Relaxed crystal structures

LiZn(CO3)(OH) (Pmn21), relaxed in HSE06:
{"group": "Pmn2_1", "cell": {"a": 3.355, "b": 5.31, "c": 9.517}, "sites": [["Li", "2a", 0, 0.1685, 0], ["Zn", "2a", 0, 0.428, 0.3385], ["H", "2a", 0, 0.6276, 0.0285], ["C", "2a", 0, 0.9383, 0.2718], ["O", "2a", 0, 0.1445, 0.2007], ["O", "2a", 0, 0.5283, 0.9423], ["O", "2a", 0, 0.7271, 0.2082], ["O", "2a", 0, 0.9504, 0.406]]}

LiOCN (R3m), relaxed in HSE06:
{"group": "R3m", "cell": {"a": 3.279, "c": 14.251}, "sites": [["Li", "3a", 0, 0, 0], ["C", "3a", 0, 0, 0.4891], ["N", "3a", 0, 0, 0.4063], ["O", "3a", 0, 0, 0.5738]]}

LiBC4N4 (P-43m), relaxed in HSE06:
{"group": "P-43m", "cell": {"a": 5.501}, "sites": [["B", "1a", 0, 0, 0], ["Li", "1b", 0.5, 0.5, 0.5], ["C", "4e", 0.1663, 0.1663, 0.1663], ["N", "4e", 0.2866, 0.2866, 0.2866]]}

LiHCO3 (Cc), relaxed in HSE06:
{"group": "Cc", "cell": {"a": 8.344, "b": 5.034, "c": 6.321, "beta": 119.4}, "sites": [["Li", "4a", 0.2, 0.3897, 0.85], ["H", "4a", 0.8665, 0.5879, 0.581], ["C", "4a", -0.0009, 0.8993, 0.7448], ["O", "4a", 0.9955, 0.6386, 0.6923], ["O", "4a", 0.1514, 0.0111, 0.8452], ["O", "4a", 0.8466, 0.0046, 0.6872]]}

BeCO3·H2O (Cc), relaxed in HSE06:
{"group": "Cc", "cell": {"a": 5.438, "b": 7.404, "c": 7.291, "beta": 92.59}, "sites": [["Be", "4a", 0, 0.8386, 0], ["C", "4a", 0.7673, 0.0937, 0.1861], ["O", "4a", 0.8843, 0.9463, 0.1691], ["O", "4a", 0.6027, 0.1408, 0.0637], ["O", "4a", 0.8096, 0.1947, 0.3253], ["O", "4a", 0.2323, -0.0484, -0.0769], ["H", "4a", 0.3799, -0.0051, -0.008], ["H", "4a", 0.1775, 0.053, 0.847]]}

LiHCO3 (Cc), relaxed in HSE06:
{"group": "Cc", "cell": {"a": 8.159, "b": 5.28, "c": 6.235, "beta": 118.52}, "sites": [["Li", "4a", 0.2, 0.4084, 0.85], ["H", "4a", 0.2749, 0.9264, 0.9518], ["C", "4a", 1.0038, 0.8884, 0.7534], ["O", "4a", 1.0129, 0.6581, 0.7208], ["O", "4a", 0.1616, 0.0284, 0.8648], ["O", "4a", 0.8566, 0.0117, 0.6906]]}

LiHCO3 (Cc), relaxed in HSE06:
{"group": "Cc", "cell": {"a": 6.441, "b": 7.819, "c": 5.06, "beta": 114.17}, "sites": [["Li", "4a", 0, 0.1217, 0], ["H", "4a", 0.9425, 0.4929, 0.4394], ["C", "4a", 0.9267, 0.2498, 0.4614], ["O", "4a", 0.9668, 0.393, 0.3425], ["O", "4a", 0.9709, 0.1141, 0.3647], ["O", "4a", 0.8498, 0.2641, 0.651]]}

H2Si2CO3 (P21), relaxed in HSE06:
{"group": "P2_1", "cell": {"a": 5.259, "b": 6.948, "c": 5.105, "beta": 89.9}, "sites": [["Si", "2a", 0.3325, 0, 0.2842], ["Si", "2a", 0.7985, 0.2517, 0.2136], ["C", "2a", 0.1468, 0.2191, 0.2168], ["O", "2a", 0.7223, 0.4164, 0.4257], ["O", "2a", 0.6352, 0.0571, 0.2725], ["O", "2a", 0.2843, 0.8293, 0.0743], ["H", "2a", 0.2171, 0.3269, 0.3556], ["H", "2a", 0.2129, 0.2688, 0.0249]]}

H2Si2CO3 (C2), relaxed in HSE06:
{"group": "C2", "cell": {"a": 8.878, "b": 4.8, "c": 5.105, "beta": 120.68}, "sites": [["Si", "4c", 0.8733, 0, 0.6232], ["C", "2a", 0, 0.1657, 0], ["O", "2b", 0, 0.8943, 0.5], ["O", "4c", 0.7413, 0.2342, 0.3816], ["H", "4c", 0.0898, 0.3051, 0.9754]]}

BeCO3·H2O (Pc), relaxed in HSE06:
{"group": "Pn", "cell": {"a": 4.614, "b": 4.928, "c": 6.642, "beta": 88.35}, "sites": [["Be", "2a", 0, 0.1693, 0], ["C", "2a", 0.4904, 0.9382, 0.1224], ["O", "2a", 0.2197, 0.9387, 0.0843], ["O", "2a", 0.6637, 0.0856, 1.023], ["O", "2a", 0.5757, 0.7758, 0.2614], ["O", "2a", 0.0129, 0.4465, 0.1354], ["H", "2a", 0.8285, 0.5235, 0.1844], ["H", "2a", 0.1284, 0.6121, 0.1122]]}

Be(HCO3)(OH) (P21), relaxed in HSE06:
{"group": "P2_1", "cell": {"a": 4.465, "b": 4.874, "c": 6.9, "beta": 104.42}, "sites": [["Be", "2a", 0.1012, 0, 0.1119], ["C", "2a", 0.6871, 0.8286, 0.2853], ["O", "2a", 0.0525, 0.3246, 0.0822], ["O", "2a", 0.9729, 0.8778, 0.3066], ["O", "2a", 0.4776, 0.9599, 0.1714], ["O", "2a", 0.6073, 0.6258, 0.3888], ["H", "2a", 0.216, 0.42, 0.1744], ["H", "2a", 0.7878, 0.5346, 0.475]]}

Be(HCO3)(OH) (Cc), relaxed in HSE06:
{"group": "Cc", "cell": {"a": 6.92, "b": 10.237, "c": 4.903, "beta": 118.87}, "sites": [["Be", "4a", 0, 0.0743, 0], ["C", "4a", 0.3664, 0.2046, 0.1652], ["O", "4a", 0.9407, 0.0554, 0.2814], ["O", "4a", 0.2548, 0.1024, 0.1029], ["O", "4a", 0.3419, 0.302, 0.2996], ["O", "4a", 0.5203, 0.2051, 0.0753], ["H", "4a", 0.7904, 0.0841, 0.2058], ["H", "4a", 0.5448, 0.2949, 0.0284]]}
